Relaxed surfaces of Ac2SeTe (P4/mmm)

Miller indices refer to the conventional cell with roughly a = 3.9 Å, c = 7.7 Å. A slab's termination, or an adsorbate's site, needn't be the most stable one. Unless it was free, the lattice is the bulk crystal's, which may come from another functional.

A (102) slab with Se2 beyond the crystal's formula (16 Ac, 10 Se and 8 Te atoms, net moment 7 μB), relaxed in r2SCAN+rVV10:
34
Lattice="3.9519 0 0 0 22.3785 0 0 0 27.078" pbc="T T F"
Te 0 2.795 7.833
Se 0 19.931 7.958
Ac 1.976 22.364 8.01
Se 0 7.901 8.22
Ac 1.976 5.529 8.346
Ac 1.976 19.247 10.335
Ac 1.976 8.703 10.528
Te 0 11.43 10.734
Te 0 22.289 10.735
Se 0 16.736 10.85
Ac 1.976 2.73 10.851
Se 0 5.397 10.861
Ac 1.976 14.187 10.957
Se 0 2.727 13.542
Ac 1.976 5.515 13.462
Te 0 8.409 13.539
Se 0 14.092 13.536
Te 0 19.599 13.539
Ac 1.976 22.338 13.525
Ac 1.976 11.304 13.616
Ac 1.976 16.86 13.553
Ac 1.976 2.632 16.121
Se 0 0.083 16.228
Se 0 11.422 16.217
Ac 1.976 14.089 16.227
Te 0 5.389 16.344
Te 0 16.908 16.343
Ac 1.976 8.116 16.55
Ac 1.976 19.951 16.743
Ac 1.976 11.29 18.732
Se 0 8.918 18.858
Ac 1.976 16.833 19.068
Se 0 19.266 19.12
Te 0 14.023 19.245

A (102) slab with Se2Te2 beyond the crystal's formula (16 Ac, 10 Se and 10 Te atoms, net moment 6.9 μB), relaxed in r2SCAN+rVV10:
36
Lattice="7.9038 0 0 0 11.1893 0 0 0 27.078" pbc="T T F"
Te 0.129 2.841 7.806
Te 3.823 2.841 7.806
Se 0.213 8.354 8.085
Se 3.739 8.354 8.085
Ac 1.976 11.096 8.058
Ac 1.976 5.688 8.175
Ac 5.928 8.248 10.136
Ac 5.928 2.959 10.194
Te 3.96 0.034 10.763
Te 7.895 0.034 10.763
Ac 1.976 2.833 10.783
Se 0.058 5.582 10.822
Se 3.894 5.582 10.822
Ac 1.976 8.384 10.82
Ac 5.928 0.12 13.542
Se 0 2.815 13.539
Se 3.952 2.815 13.539
Ac 1.976 5.509 13.536
Ac 5.928 5.518 13.469
Te 0 8.409 13.539
Te 3.952 8.409 13.539
Ac 1.976 0.112 13.609
Se 4.01 0.047 16.256
Se 7.845 0.047 16.256
Ac 5.928 2.797 16.295
Te 0.008 5.596 16.315
Te 3.943 5.596 16.315
Ac 5.928 8.435 16.258
Ac 1.976 2.671 16.884
Ac 1.976 8.571 16.942
Ac 5.928 11.131 18.903
Ac 5.928 5.723 19.02
Se 4.164 8.465 18.993
Se 7.691 8.465 18.993
Te 4.081 2.789 19.272
Te 7.774 2.789 19.272

A (102) slab (8 Ac, 4 Se and 4 Te atoms, net moment 4.2 μB), relaxed in r2SCAN+rVV10:
16
Lattice="3.9519 0 0 0 11.1893 0 0 0 24.2807" pbc="T T F"
Te 0 2.862 7.832
Se 0 8.328 8.027
Ac 1.976 11.073 7.953
Ac 1.976 5.702 8.141
Te 0 0.017 10.68
Ac 1.976 2.853 10.735
Se 0 5.599 10.739
Ac 1.976 8.366 10.767
Ac 1.976 0.055 13.514
Se 0 2.822 13.542
Ac 1.976 5.568 13.545
Te 0 8.404 13.6
Ac 1.976 2.719 16.14
Se 0 0.093 16.254
Ac 1.976 8.537 16.328
Te 0 5.559 16.449

A (102) slab with Ac2Se2 beyond the crystal's formula (18 Ac, 10 Se and 8 Te atoms, net moment 7 μB), relaxed in r2SCAN+rVV10:
36
Lattice="3.9519 0 0 0 22.3785 0 0 0 29.7865" pbc="T T F"
Se 0 21.967 8.407
Ac 1.976 19.657 8.651
Ac 1.976 0.623 10.519
Te 0 13.73 10.522
Te 0 3.27 10.621
Se 0 8.398 10.685
Ac 1.976 10.961 10.707
Ac 1.976 5.918 10.924
Ac 1.976 16.398 10.857
Se 0 18.956 10.916
Te 0 0.041 13.37
Te 0 11.154 13.427
Ac 1.976 19.508 13.415
Se 0 5.736 13.521
Ac 1.976 13.909 13.527
Ac 1.976 3.024 13.564
Ac 1.976 8.417 13.561
Se 0 16.618 13.551
Se 0 2.992 16.235
Ac 1.976 11.194 16.225
Ac 1.976 16.586 16.222
Ac 1.976 5.701 16.259
Se 0 13.874 16.266
Ac 1.976 0.102 16.372
Te 0 8.457 16.36
Te 0 19.569 16.417
Se 0 0.654 18.87
Ac 1.976 3.212 18.929
Ac 1.976 13.693 18.863
Ac 1.976 8.65 19.08
Se 0 11.212 19.102
Te 0 16.341 19.166
Te 0 5.881 19.265
Ac 1.976 18.987 19.267
Ac 1.976 22.332 21.136
Se 0 20.021 21.38

A (102) slab with Se3Te beyond the crystal's formula (14 Ac, 10 Se and 8 Te atoms), relaxed in r2SCAN+rVV10:
32
Lattice="7.9038 0 0 0 11.1893 0 0 0 26.9892" pbc="T T F"
Te 3.513 5.727 7.813
Se 0.162 10.897 8.16
Se 3.932 11.009 8.177
Ac 2.19 8.642 8.297
Ac 6.002 10.789 10.23
Ac 5.726 5.715 10.255
Ac 1.997 0.53 10.443
Te 7.756 2.952 10.649
Ac 1.948 5.504 10.743
Se 0.029 8.127 10.715
Te 4.041 2.922 10.847
Se 3.887 8.273 10.907
Ac 5.934 8.226 13.385
Te 0 0.012 13.495
Te 3.952 0.012 13.495
Ac 5.953 2.807 13.533
Se 0 5.606 13.495
Se 3.952 5.606 13.495
Ac 1.951 8.406 13.457
Ac 1.97 2.986 13.605
Se 4.017 2.94 16.082
Te 3.863 8.291 16.142
Ac 5.956 5.708 16.246
Se 7.875 3.086 16.274
Te 0.148 8.261 16.34
Ac 5.907 10.682 16.546
Ac 2.178 5.497 16.734
Ac 1.902 0.424 16.759
Ac 5.714 2.57 18.692
Se 3.971 0.204 18.812
Se 7.742 0.316 18.829
Te 4.39 5.486 19.177

A (102) slab with Se3Te beyond the crystal's formula (14 Ac, 10 Se and 8 Te atoms, net moment 4.2 μB), relaxed in r2SCAN+rVV10:
32
Lattice="7.9038 0 0 0 11.1893 0 0 0 26.9892" pbc="T T F"
Te 3.565 5.719 7.885
Se 0.19 10.876 8.176
Se 3.962 11.01 8.178
Ac 2.232 8.64 8.264
Ac 6.023 10.787 10.242
Ac 5.734 5.738 10.393
Ac 2.026 0.512 10.458
Te 7.77 2.941 10.644
Se 0.049 8.103 10.704
Te 4.065 2.907 10.843
Ac 1.953 5.481 10.786
Se 3.867 8.309 10.915
Ac 5.921 8.28 13.402
Te 0 0.012 13.495
Te 3.952 0.012 13.495
Ac 5.966 2.795 13.539
Se 0 5.606 13.495
Se 3.952 5.606 13.495
Ac 1.938 8.418 13.45
Ac 1.983 2.932 13.587
Se 4.036 2.904 16.074
Te 3.839 8.305 16.147
Ac 5.951 5.731 16.203
Se 7.855 3.11 16.285
Te 0.133 8.272 16.345
Ac 5.878 10.701 16.531
Ac 2.17 5.475 16.596
Ac 1.881 0.426 16.747
Ac 5.671 2.573 18.725
Se 3.942 0.203 18.811
Se 7.714 0.337 18.813
Te 4.339 5.493 19.104

A (102) slab with Se4 beyond the crystal's formula (16 Ac, 12 Se and 8 Te atoms, net moment 6.2 μB), relaxed in r2SCAN+rVV10:
36
Lattice="3.9519 0 0 0 22.3785 0 0 0 32.5838" pbc="T T F"
Se 0 22.348 7.581
Ac 1.976 22.271 9.595
Te 0 2.856 10.653
Se 0 19.741 10.662
Se 0 7.924 11.14
Ac 1.976 5.531 11.166
Ac 1.976 19.372 12.839
Ac 1.976 8.841 13.339
Ac 1.976 2.556 13.455
Te 0 11.542 13.516
Te 0 22.213 13.467
Se 0 16.801 13.586
Se 0 5.234 13.655
Ac 1.976 14.297 13.717
Ac 1.976 5.435 16.18
Ac 1.976 22.246 16.234
Se 0 2.627 16.281
Te 0 8.409 16.292
Se 0 14.192 16.303
Ac 1.976 16.952 16.349
Te 0 19.599 16.292
Ac 1.976 11.384 16.404
Ac 1.976 2.521 18.867
Se 0 11.584 18.929
Se 0 0.018 18.998
Te 0 5.277 19.068
Ac 1.976 14.263 19.129
Te 0 16.984 19.117
Ac 1.976 7.978 19.245
Ac 1.976 19.825 19.744
Se 0 8.895 21.444
Ac 1.976 11.288 21.417
Te 0 13.963 21.931
Se 0 19.457 21.922
Ac 1.976 16.927 22.989
Se 0 16.849 25.003
